Relaxed point defects in Ca2Mg7 (R-3m)

Each is one defect in a periodic cell, named by the atoms that it adds and removes. Nearby atoms may have rearranged, and its site needn't be the most stable one. Unless it was free, the lattice is the bulk crystal's, which may come from another functional.

One Ca vacancy (Ca11Mg42), relaxed in r2SCAN:
53
Lattice="9.2124 5.3188 0 -9.2124 -15.9564 0 -30.7081 -39.0045 -14.94" pbc="T T T"
Mg -27.635 -44.324 -14.895
Mg -24.564 -38.999 -14.894
Mg -21.509 -33.688 -14.896
Ca -30.704 -46.091 -14.283
Ca -27.631 -40.774 -14.285
Ca -24.566 -35.457 -14.196
Mg -29.184 -43.44 -12.368
Mg -24.545 -40.786 -12.368
Mg -26.132 -38.154 -12.394
Mg -23.014 -38.125 -12.393
Mg -21.437 -35.468 -12.399
Mg -23.027 -32.772 -12.39
Mg -19.955 -32.779 -12.367
Mg -18.44 -30.147 -12.388
Mg -16.905 -27.43 -12.403
Ca -27.636 -40.779 -10.397
Ca -21.496 -30.136 -10.404
Mg -21.516 -33.707 -9.798
Mg -18.382 -31.896 -9.793
Mg -18.382 -28.375 -9.797
Mg -15.359 -26.617 -9.789
Mg -15.356 -23.011 -9.796
Mg -12.299 -21.255 -9.79
Mg -20.506 -31.845 -7.451
Mg -14.262 -24.818 -7.453
Mg -11.291 -23.101 -7.452
Mg -17.296 -30.146 -7.441
Mg -14.387 -28.453 -7.441
Mg -17.435 -26.53 -7.439
Mg -14.37 -21.19 -7.439
Mg -11.186 -19.507 -7.44
Mg -8.228 -17.792 -7.439
Mg -18.431 -28.374 -5.09
Mg -15.349 -26.591 -5.079
Mg -15.36 -23.052 -5.088
Mg -12.28 -21.277 -5.077
Mg -12.287 -17.729 -5.088
Mg -9.219 -15.959 -5.077
Ca -6.142 -14.183 -4.462
Ca -3.069 -8.861 -4.454
Ca -9.212 -19.502 -4.45
Mg -13.84 -22.145 -2.481
Mg -12.278 -19.49 -2.478
Mg -7.685 -16.866 -2.484
Mg -10.77 -16.838 -2.468
Mg -9.205 -14.178 -2.488
Mg -7.691 -11.521 -2.481
Mg -4.607 -11.548 -2.478
Mg -6.132 -8.856 -2.479
Mg -1.539 -6.227 -2.479
Ca -6.147 -14.184 -0.594
Ca -3.078 -8.868 -0.594
Ca -0.01 -3.549 -0.593

One Mg vacancy (Ca12Mg41), relaxed in r2SCAN:
53
Lattice="9.2124 5.3188 0 -9.2124 -15.9564 0 -30.7081 -39.0045 -14.94" pbc="T T T"
Mg -27.641 -44.329 -14.937
Mg -21.5 -33.692 -14.928
Ca -30.708 -46.095 -14.3
Ca -27.638 -40.774 -14.293
Ca -24.563 -35.459 -14.313
Mg -29.19 -43.432 -12.404
Mg -24.553 -40.785 -12.44
Mg -26.116 -38.115 -12.433
Mg -23.029 -38.1 -12.438
Mg -21.481 -35.464 -12.362
Mg -23.044 -32.795 -12.423
Mg -19.959 -32.792 -12.402
Mg -18.41 -30.151 -12.42
Mg -16.885 -27.464 -12.428
Ca -24.573 -35.456 -10.455
Ca -21.502 -30.143 -10.455
Ca -27.64 -40.777 -10.42
Mg -15.345 -23.058 -9.86
Mg -21.524 -33.698 -9.76
Mg -18.427 -31.911 -9.825
Mg -18.431 -28.355 -9.832
Mg -15.343 -26.584 -9.849
Mg -12.293 -21.255 -9.757
Mg -20.494 -31.787 -7.473
Mg -17.372 -30.135 -7.473
Mg -20.49 -28.504 -7.47
Mg -14.472 -28.402 -7.472
Mg -17.352 -26.592 -7.473
Mg -14.285 -24.832 -7.475
Mg -17.354 -23.053 -7.472
Mg -14.469 -21.227 -7.47
Mg -12.321 -21.275 -5.175
Mg -12.32 -17.75 -5.193
Mg -18.437 -28.36 -5.121
Mg -15.356 -26.59 -5.087
Mg -15.349 -23.065 -5.092
Mg -9.218 -15.961 -5.112
Ca -9.215 -19.503 -4.524
Ca -6.147 -14.184 -4.489
Ca -3.075 -8.867 -4.491
Mg -12.282 -19.499 -2.589
Mg -1.545 -6.217 -2.55
Mg -13.842 -22.159 -2.509
Mg -10.767 -16.853 -2.541
Mg -7.684 -16.864 -2.51
Mg -9.216 -14.176 -2.521
Mg -7.705 -11.522 -2.515
Mg -4.613 -11.548 -2.521
Mg -6.144 -8.856 -2.508
Ca -3.078 -8.865 -0.653
Ca -6.145 -14.19 -0.641
Ca -0.007 -3.547 -0.638
Mg -3.073 -5.308 -0.023
